Relaxed structures from a DFT study of Si on Ga's site at the antiphase boundary on (110) in GaP (F-43m); after sliding sideways from the ideal structure

They can include metastable forms, forms that only their symmetry keeps from distorting, and reference structures, such as a clean host or a free molecule. Many lattices were held, and may come from another functional. Learned potentials proposed many of the starting structures, and made any amorphous part.

A periodic cell with the fault and a point defect at one site (107 Ga, 108 P and 1 Si atoms, charge +1), relaxed in r2SCAN:
216
Lattice="0 10.9329 0 -11.5961 0 0 0 0 34.8195" pbc="T T T"
P -7.731 4.305 0.942
P -3.866 4.305 0.941
P 0 4.306 0.944
P -7.731 9.772 0.942
P -3.865 9.772 0.942
P 0 9.772 0.942
Ga -9.664 2.941 0.958
Ga -5.798 2.94 0.958
Ga -1.933 2.941 0.958
Ga -9.664 8.407 0.958
Ga -5.798 8.408 0.957
Ga -1.933 8.407 0.958
Ga -7.731 0.207 2.862
Ga -3.865 0.207 2.862
Ga 0 0.207 2.862
P -9.664 1.573 2.904
P -5.798 1.572 2.904
P -1.932 1.573 2.904
Ga -7.73 5.674 2.861
Ga -3.865 5.674 2.861
Ga 0 5.674 2.866
P -9.663 7.039 2.905
P -5.798 7.04 2.904
P -1.933 7.039 2.905
Ga -9.663 2.958 4.836
Ga -5.798 2.957 4.835
Ga -1.933 2.958 4.836
P -7.73 4.315 4.785
P -3.866 4.315 4.785
P 0 4.316 4.793
Ga -9.663 8.423 4.837
Ga -5.798 8.424 4.836
Ga -1.932 8.423 4.837
P -7.731 9.782 4.788
P -3.865 9.782 4.788
P 0 9.782 4.787
Ga -7.732 0.088 6.794
Ga -3.864 0.088 6.794
Ga 0 0.089 6.793
P -9.664 1.506 6.76
P -5.798 1.503 6.759
P -1.932 1.506 6.76
Ga -7.73 5.552 6.793
Ga -3.866 5.552 6.793
Ga 0 5.554 6.803
P -9.663 6.968 6.762
P -5.798 6.97 6.759
P -1.933 6.968 6.762
Ga -7.727 4.007 8.638
Ga -3.869 4.007 8.637
Ga -7.732 9.474 8.638
Ga -3.864 9.474 8.638
Ga 0 9.473 8.635
P -9.663 2.591 8.686
P -5.798 2.584 8.686
P -1.933 2.591 8.686
Ga 0 4.009 8.655
P -9.664 8.056 8.686
P -5.798 8.059 8.682
P -1.932 8.056 8.686
Ga -9.663 1.131 10.587
Ga -5.798 1.128 10.597
Ga -1.933 1.131 10.587
Ga -9.66 6.606 10.598
Ga -5.798 6.617 10.599
Ga -1.936 6.606 10.598
P -7.727 5.251 10.653
P -3.869 5.251 10.653
P 0 5.251 10.68
P -7.735 10.704 10.66
P -3.861 10.704 10.66
P 0 10.706 10.656
P -9.658 2.525 12.528
P -5.798 2.523 12.533
P -1.939 2.525 12.528
P -5.798 8.006 12.545
Ga -7.725 3.894 12.564
Ga -3.872 3.894 12.564
Ga 0 3.865 12.576
P -9.672 7.974 12.554
P -1.925 7.975 12.553
Ga -7.743 9.362 12.588
Ga -3.854 9.362 12.588
Ga 0 9.351 12.572
Ga -9.684 1.17 14.462
Ga -5.798 1.17 14.476
Ga -1.912 1.17 14.462
P -7.722 5.261 14.494
P -3.875 5.261 14.494
Ga -9.646 6.622 14.504
Ga -5.798 6.645 14.481
Ga -1.951 6.622 14.504
P -7.741 10.749 14.512
P -3.855 10.749 14.512
P 0 10.723 14.5
P -0.001 5.21 14.566
P -5.798 2.527 16.426
P -9.727 2.578 16.426
P -1.87 2.578 16.426
Ga -7.723 3.927 16.426
Ga -3.874 3.927 16.426
Si -0.001 3.898 16.426
P -9.662 8 16.426
P -5.798 8.004 16.426
P -1.934 8 16.426
Ga -7.73 9.374 16.426
Ga -3.867 9.374 16.426
Ga 0 9.364 16.426
P 0 5.21 18.285
Ga -9.646 6.622 18.348
Ga -1.95 6.622 18.349
P -7.742 10.749 18.34
P -3.855 10.749 18.34
Ga -9.685 1.17 18.39
Ga -5.798 1.169 18.376
Ga -1.912 1.17 18.39
P -7.722 5.261 18.359
P -3.875 5.261 18.359
Ga -5.798 6.645 18.372
P 0 10.723 18.353
P -9.658 2.526 20.324
P -5.798 2.523 20.319
P -1.939 2.526 20.324
Ga -7.725 3.894 20.288
Ga -3.872 3.894 20.288
Ga 0 3.866 20.276
P -9.672 7.975 20.298
P -5.798 8.007 20.307
P -1.925 7.975 20.299
Ga -7.743 9.362 20.264
Ga -3.854 9.363 20.264
Ga 0 9.351 20.28
P -7.727 5.252 22.199
P -3.869 5.252 22.199
P 0 5.251 22.173
P -7.735 10.705 22.191
P -3.862 10.705 22.192
P 0 10.707 22.196
Ga -9.664 1.132 22.265
Ga -5.798 1.129 22.256
Ga -1.933 1.132 22.265
Ga -9.661 6.606 22.254
Ga -5.798 6.618 22.253
Ga -1.936 6.606 22.254
P -9.663 2.592 24.167
P -5.798 2.585 24.166
P -1.934 2.592 24.167
Ga -7.727 4.008 24.215
Ga -3.869 4.008 24.214
Ga 0 4.01 24.198
P -9.665 8.056 24.166
P -5.798 8.06 24.169
P -1.932 8.056 24.166
Ga -7.732 9.474 24.213
Ga -3.864 9.474 24.213
Ga 0 9.474 24.217
Ga 0 5.555 26.05
Ga -7.732 0.088 26.058
Ga -3.865 0.088 26.057
Ga 0 0.089 26.059
P -9.664 1.506 26.092
P -5.798 1.503 26.093
P -1.932 1.506 26.092
Ga -7.73 5.553 26.059
Ga -3.867 5.553 26.059
P -9.663 6.969 26.09
P -5.798 6.971 26.093
P -1.933 6.969 26.09
Ga -9.664 2.958 28.017
Ga -5.798 2.957 28.017
Ga -1.933 2.958 28.017
Ga -9.664 8.423 28.015
Ga -5.798 8.424 28.016
Ga -1.933 8.423 28.015
P -7.731 4.316 28.067
P -3.866 4.316 28.067
P 0 4.317 28.06
P -7.732 9.782 28.065
P -3.865 9.782 28.065
P 0 9.782 28.066
P -9.664 1.574 29.948
P -5.798 1.573 29.949
P -1.933 1.574 29.948
P -9.664 7.04 29.948
P -5.798 7.041 29.949
P -1.933 7.04 29.948
Ga -7.731 0.208 29.99
Ga -3.865 0.208 29.99
Ga 0 0.208 29.991
Ga -7.731 5.675 29.991
Ga -3.866 5.675 29.991
Ga 0 5.674 29.987
Ga -9.664 2.941 31.895
Ga -5.798 2.941 31.896
Ga -1.933 2.941 31.895
P -7.731 4.306 31.911
P -3.866 4.306 31.911
P 0 4.306 31.909
Ga -9.664 8.407 31.895
Ga -5.798 8.408 31.896
Ga -1.933 8.407 31.895
P -7.731 9.772 31.911
P -3.865 9.772 31.911
P 0 9.772 31.911
Ga -7.732 0.208 33.836
Ga -3.865 0.208 33.836
Ga -0.001 0.208 33.836
P -9.664 1.574 33.836
P -5.798 1.574 33.836
P -1.933 1.574 33.836
Ga -7.731 5.674 33.836
Ga -3.866 5.674 33.836
Ga 0 5.674 33.836
P -9.664 7.04 33.836
P -5.798 7.041 33.836
P -1.933 7.04 33.836
